Relaxed crystal structures

K2SeBr2Cl4 (I4/m), relaxed in HSEsol:
{"group": "I4/m", "cell": {"a": 7.009, "c": 10.291}, "sites": [["K", "4d", 0, 0.5, 0.25], ["Se", "2a", 0, 0, 0], ["Br", "4e", 0, 0, 0.2472], ["Cl", "8h", 0.1879, 0.2833, 0]]}

K2TeCl6 (P21/c), relaxed in HSEsol:
{"group": "P2_1/n", "cell": {"a": 7.067, "b": 7.63, "c": 9.922, "beta": 91.29}, "sites": [["Te", "2a", 0, 0, 0], ["K", "4e", 0.5224, 0.9202, 0.2506], ["Cl", "4e", 0.086, 0.0189, 0.2476], ["Cl", "4e", 0.7061, 0.1792, 0.0435], ["Cl", "4e", 0.1795, 0.2812, 0.9583]]}

KTlHfCl6 (Pc), relaxed in HSEsol:
{"group": "Pn", "cell": {"a": 6.991, "b": 7.666, "c": 9.853, "beta": 91.55}, "sites": [["Hf", "2a", 0, 0.2488, 0], ["K", "2a", 0.5257, 0.173, 0.2544], ["Tl", "2a", 0.4791, 0.3276, 0.7505], ["Cl", "2a", 0.0805, 0.2685, 0.2418], ["Cl", "2a", 0.9245, 0.2308, 0.758], ["Cl", "2a", 0.711, 0.4205, 0.0373], ["Cl", "2a", 0.2869, 0.0741, 0.9657], ["Cl", "2a", 0.1766, 0.5191, 0.9602], ["Cl", "2a", 0.8199, 0.9815, 0.0379]]}

K4La7Cl25 (P21/m), relaxed in r2SCAN:
{"group": "P2_1/m", "cell": {"a": 7.589, "b": 4.399, "c": 58.086, "beta": 93.76}, "sites": [["La", "2e", 0.5184, 0.75, 0.0372], ["La", "2e", 0.0361, 0.25, 0.0766], ["La", "2e", 0.599, 0.25, 0.2016], ["La", "2e", 0.1208, 0.75, 0.241], ["La", "2e", 0.1588, 0.25, 0.3155], ["La", "2e", 0.6808, 0.75, 0.3549], ["La", "2e", 0.2415, 0.75, 0.4793], ["K", "2e", 0.5284, 0.75, 0.1248], ["K", "2e", 0.0428, 0.75, 0.1534], ["K", "2e", 0.2367, 0.25, 0.4029], ["K", "2e", 0.7508, 0.25, 0.4318], ["Cl", "2e", 0.6578, 0.25, 0.0099], ["Cl", "2e", 0.2562, 0.25, 0.0345], ["Cl", "2e", 0.9107, 0.75, 0.0444], ["Cl", "2e", 0.6387, 0.25, 0.0693], ["Cl", "2e", 0.3001, 0.75, 0.0778], ["Cl", "2e", 0.8915, 0.75, 0.1025], ["Cl", "2e", 0.2237, 0.25, 0.1222], ["Cl", "2e", 0.7407, 0.25, 0.1561], ["Cl", "2e", 0.4283, 0.75, 0.1757], ["Cl", "2e", 0.8617, 0.75, 0.2004], ["Cl", "2e", 0.2089, 0.25, 0.209], ["Cl", "2e", 0.5059, 0.75, 0.2338], ["Cl", "2e", 0.8613, 0.25, 0.2437], ["Cl", "2e", 0.2877, 0.25, 0.2684], ["Cl", "2e", 0.9919, 0.75, 0.2881], ["Cl", "2e", 0.4183, 0.75, 0.3127], ["Cl", "2e", 0.7739, 0.25, 0.3227], ["Cl", "2e", 0.0708, 0.75, 0.3475], ["Cl", "2e", 0.418, 0.25, 0.3561], ["Cl", "2e", 0.851, 0.25, 0.3808], ["Cl", "2e", 0.5387, 0.75, 0.4004], ["Cl", "2e", 0.0553, 0.75, 0.4339], ["Cl", "2e", 0.3873, 0.25, 0.4539], ["Cl", "2e", 0.9774, 0.25, 0.4787], ["Cl", "2e", 0.6377, 0.75, 0.4876]]}

K4La7Cl25 (Pm), relaxed in r2SCAN:
{"group": "Pm", "cell": {"a": 7.596, "b": 4.368, "c": 30.23, "beta": 95.42}, "sites": [["La", "1b", 0.529, 0.5, 0.0716], ["La", "1a", 0.0555, 0, 0.1477], ["La", "1a", 0.6753, 0, 0.3897], ["La", "1b", 0.3666, 0.5, 0.6352], ["La", "1a", 0.8979, 0, 0.7106], ["La", "1b", 0.9486, 0.5, 0.8552], ["La", "1a", 0.4759, 0, 0.9271], ["K", "1b", 0.5572, 0.5, 0.2419], ["K", "1b", 0.0792, 0.5, 0.2955], ["K", "1a", 0.2587, 0, 0.486], ["K", "1b", 0.7751, 0.5, 0.541], ["Cl", "1a", 0.6628, 0, 0.0186], ["Cl", "1a", 0.266, 0, 0.0662], ["Cl", "1b", 0.9236, 0.5, 0.0857], ["Cl", "1a", 0.6562, 0, 0.1333], ["Cl", "1b", 0.3203, 0.5, 0.1503], ["Cl", "1b", 0.9149, 0.5, 0.1978], ["Cl", "1a", 0.2529, 0, 0.2358], ["Cl", "1a", 0.7839, 0, 0.3005], ["Cl", "1b", 0.4676, 0.5, 0.3407], ["Cl", "1b", 0.9247, 0.5, 0.3892], ["Cl", "1b", 0.5064, 0.5, 0.4465], ["Cl", "1a", 0.8552, 0, 0.4751], ["Cl", "1b", 0.1798, 0.5, 0.5502], ["Cl", "1a", 0.5171, 0, 0.5817], ["Cl", "1a", 0.1021, 0, 0.6318], ["Cl", "1b", 0.7672, 0.5, 0.6495], ["Cl", "1a", 0.5012, 0, 0.6959], ["Cl", "1b", 0.1599, 0.5, 0.7165], ["Cl", "1b", 0.7625, 0.5, 0.7635], ["Cl", "1a", 0.0818, 0, 0.8016], ["Cl", "1a", 0.6851, 0, 0.8484], ["Cl", "1b", 0.3443, 0.5, 0.8671], ["Cl", "1a", 0.0803, 0, 0.9152], ["Cl", "1b", 0.7395, 0.5, 0.9338], ["Cl", "1b", 0.3432, 0.5, 0.9807]]}

K4La7Cl25 (Pm), relaxed in HSEsol:
{"group": "Pm", "cell": {"a": 7.498, "b": 4.311, "c": 29.944, "beta": 95.28}, "sites": [["La", "1b", 0.529, 0.5, 0.0716], ["La", "1a", 0.0535, 0, 0.1473], ["La", "1a", 0.671, 0, 0.39], ["La", "1b", 0.3683, 0.5, 0.6372], ["La", "1a", 0.8973, 0, 0.712], ["La", "1b", 0.9489, 0.5, 0.856], ["La", "1a", 0.4742, 0, 0.9277], ["K", "1b", 0.5546, 0.5, 0.2422], ["K", "1b", 0.0759, 0.5, 0.2952], ["K", "1a", 0.2583, 0, 0.4879], ["K", "1b", 0.7749, 0.5, 0.5414], ["Cl", "1a", 0.6621, 0, 0.0186], ["Cl", "1a", 0.2659, 0, 0.0665], ["Cl", "1b", 0.9234, 0.5, 0.0852], ["Cl", "1a", 0.6552, 0, 0.1331], ["Cl", "1b", 0.3188, 0.5, 0.1501], ["Cl", "1b", 0.9127, 0.5, 0.1973], ["Cl", "1a", 0.2494, 0, 0.2352], ["Cl", "1a", 0.7802, 0, 0.301], ["Cl", "1b", 0.4647, 0.5, 0.3411], ["Cl", "1b", 0.92, 0.5, 0.3891], ["Cl", "1b", 0.5052, 0.5, 0.4466], ["Cl", "1a", 0.8542, 0, 0.4752], ["Cl", "1b", 0.1801, 0.5, 0.5522], ["Cl", "1a", 0.5171, 0, 0.5838], ["Cl", "1a", 0.1041, 0, 0.6338], ["Cl", "1b", 0.7679, 0.5, 0.6508], ["Cl", "1a", 0.5014, 0, 0.698], ["Cl", "1b", 0.1595, 0.5, 0.7178], ["Cl", "1b", 0.7624, 0.5, 0.7649], ["Cl", "1a", 0.0818, 0, 0.8026], ["Cl", "1a", 0.6854, 0, 0.8494], ["Cl", "1b", 0.344, 0.5, 0.8675], ["Cl", "1a", 0.0791, 0, 0.9162], ["Cl", "1b", 0.7377, 0.5, 0.9341], ["Cl", "1b", 0.3419, 0.5, 0.9812]]}

K4Ac7Cl25 (Pm), relaxed in HSEsol:
{"group": "Pm", "cell": {"a": 7.631, "b": 4.474, "c": 30.367, "beta": 95.12}, "sites": [["Ac", "1b", 0.529, 0.5, 0.0722], ["Ac", "1a", 0.0527, 0, 0.1489], ["Ac", "1a", 0.6655, 0, 0.3883], ["Ac", "1b", 0.3702, 0.5, 0.633], ["Ac", "1a", 0.8983, 0, 0.7085], ["Ac", "1b", 0.9491, 0.5, 0.8539], ["Ac", "1a", 0.4741, 0, 0.9269], ["K", "1b", 0.5509, 0.5, 0.243], ["K", "1b", 0.0705, 0.5, 0.2945], ["K", "1a", 0.258, 0, 0.4873], ["K", "1b", 0.7765, 0.5, 0.5367], ["Cl", "1a", 0.6619, 0, 0.0185], ["Cl", "1a", 0.2652, 0, 0.0676], ["Cl", "1b", 0.9238, 0.5, 0.0862], ["Cl", "1a", 0.654, 0, 0.1342], ["Cl", "1b", 0.3194, 0.5, 0.1519], ["Cl", "1b", 0.9082, 0.5, 0.1988], ["Cl", "1a", 0.2496, 0, 0.2375], ["Cl", "1a", 0.7779, 0, 0.2984], ["Cl", "1b", 0.4576, 0.5, 0.3397], ["Cl", "1b", 0.9152, 0.5, 0.3868], ["Cl", "1b", 0.5037, 0.5, 0.4461], ["Cl", "1a", 0.8569, 0, 0.4742], ["Cl", "1b", 0.1777, 0.5, 0.5474], ["Cl", "1a", 0.5191, 0, 0.5791], ["Cl", "1a", 0.1058, 0, 0.6295], ["Cl", "1b", 0.7701, 0.5, 0.6463], ["Cl", "1a", 0.5031, 0, 0.6943], ["Cl", "1b", 0.161, 0.5, 0.7141], ["Cl", "1b", 0.7632, 0.5, 0.7619], ["Cl", "1a", 0.0829, 0, 0.8], ["Cl", "1a", 0.6853, 0, 0.8475], ["Cl", "1b", 0.3445, 0.5, 0.8661], ["Cl", "1a", 0.0786, 0, 0.9147], ["Cl", "1b", 0.7379, 0.5, 0.933], ["Cl", "1b", 0.3411, 0.5, 0.9809]]}

K4YAc6Cl25 (Pm), relaxed in HSEsol:
{"group": "Pm", "cell": {"a": 7.642, "b": 4.416, "c": 30.16, "beta": 95.29}, "sites": [["Ac", "1b", 0.529, 0.5, 0.0748], ["Ac", "1a", 0.054, 0, 0.1529], ["Y", "1a", 0.6767, 0, 0.3884], ["Ac", "1b", 0.3646, 0.5, 0.6296], ["Ac", "1a", 0.8938, 0, 0.7064], ["Ac", "1b", 0.9468, 0.5, 0.8536], ["Ac", "1a", 0.4728, 0, 0.9278], ["K", "1b", 0.5533, 0.5, 0.2472], ["K", "1b", 0.0792, 0.5, 0.3004], ["K", "1a", 0.259, 0, 0.4819], ["K", "1b", 0.7721, 0.5, 0.5325], ["Cl", "1a", 0.6629, 0, 0.0206], ["Cl", "1a", 0.2643, 0, 0.0703], ["Cl", "1b", 0.9244, 0.5, 0.0895], ["Cl", "1a", 0.6547, 0, 0.1379], ["Cl", "1b", 0.3214, 0.5, 0.1557], ["Cl", "1b", 0.9096, 0.5, 0.2039], ["Cl", "1a", 0.2519, 0, 0.2422], ["Cl", "1a", 0.7775, 0, 0.3056], ["Cl", "1b", 0.4727, 0.5, 0.3437], ["Cl", "1b", 0.8911, 0.5, 0.3877], ["Cl", "1b", 0.5104, 0.5, 0.4456], ["Cl", "1a", 0.8513, 0, 0.4673], ["Cl", "1b", 0.1707, 0.5, 0.5432], ["Cl", "1a", 0.5147, 0, 0.5755], ["Cl", "1a", 0.0992, 0, 0.6264], ["Cl", "1b", 0.7651, 0.5, 0.6435], ["Cl", "1a", 0.4981, 0, 0.692], ["Cl", "1b", 0.1576, 0.5, 0.7122], ["Cl", "1b", 0.7585, 0.5, 0.7607], ["Cl", "1a", 0.0809, 0, 0.7991], ["Cl", "1a", 0.6818, 0, 0.8473], ["Cl", "1b", 0.3428, 0.5, 0.8662], ["Cl", "1a", 0.077, 0, 0.9154], ["Cl", "1b", 0.7376, 0.5, 0.9341], ["Cl", "1b", 0.3395, 0.5, 0.9827]]}

K4Ac7Cl25 (P21/m), relaxed in r2SCAN:
{"group": "P2_1/m", "cell": {"a": 7.703, "b": 4.567, "c": 58.921, "beta": 93.77}, "sites": [["Ac", "2e", 0.5194, 0.75, 0.0376], ["Ac", "2e", 0.0369, 0.25, 0.0775], ["Ac", "2e", 0.5989, 0.25, 0.2009], ["Ac", "2e", 0.1215, 0.75, 0.2409], ["Ac", "2e", 0.1584, 0.25, 0.3161], ["Ac", "2e", 0.681, 0.75, 0.3561], ["Ac", "2e", 0.2419, 0.75, 0.4791], ["K", "2e", 0.528, 0.75, 0.1254], ["K", "2e", 0.0419, 0.75, 0.1531], ["K", "2e", 0.2381, 0.25, 0.4038], ["K", "2e", 0.7521, 0.25, 0.4319], ["Cl", "2e", 0.6589, 0.25, 0.0099], ["Cl", "2e", 0.2559, 0.25, 0.0351], ["Cl", "2e", 0.9124, 0.75, 0.045], ["Cl", "2e", 0.6387, 0.25, 0.0699], ["Cl", "2e", 0.3028, 0.75, 0.0789], ["Cl", "2e", 0.889, 0.75, 0.1034], ["Cl", "2e", 0.2267, 0.25, 0.1235], ["Cl", "2e", 0.7426, 0.25, 0.155], ["Cl", "2e", 0.425, 0.75, 0.1751], ["Cl", "2e", 0.8634, 0.75, 0.1996], ["Cl", "2e", 0.2084, 0.25, 0.2086], ["Cl", "2e", 0.5071, 0.75, 0.2335], ["Cl", "2e", 0.8606, 0.25, 0.2434], ["Cl", "2e", 0.2889, 0.25, 0.2686], ["Cl", "2e", 0.991, 0.75, 0.2884], ["Cl", "2e", 0.4194, 0.75, 0.3137], ["Cl", "2e", 0.7729, 0.25, 0.3236], ["Cl", "2e", 0.0715, 0.75, 0.3484], ["Cl", "2e", 0.4166, 0.25, 0.3574], ["Cl", "2e", 0.8545, 0.25, 0.382], ["Cl", "2e", 0.537, 0.75, 0.402], ["Cl", "2e", 0.0529, 0.75, 0.4333], ["Cl", "2e", 0.3904, 0.25, 0.4536], ["Cl", "2e", 0.9757, 0.25, 0.4785], ["Cl", "2e", 0.6389, 0.75, 0.4876]]}
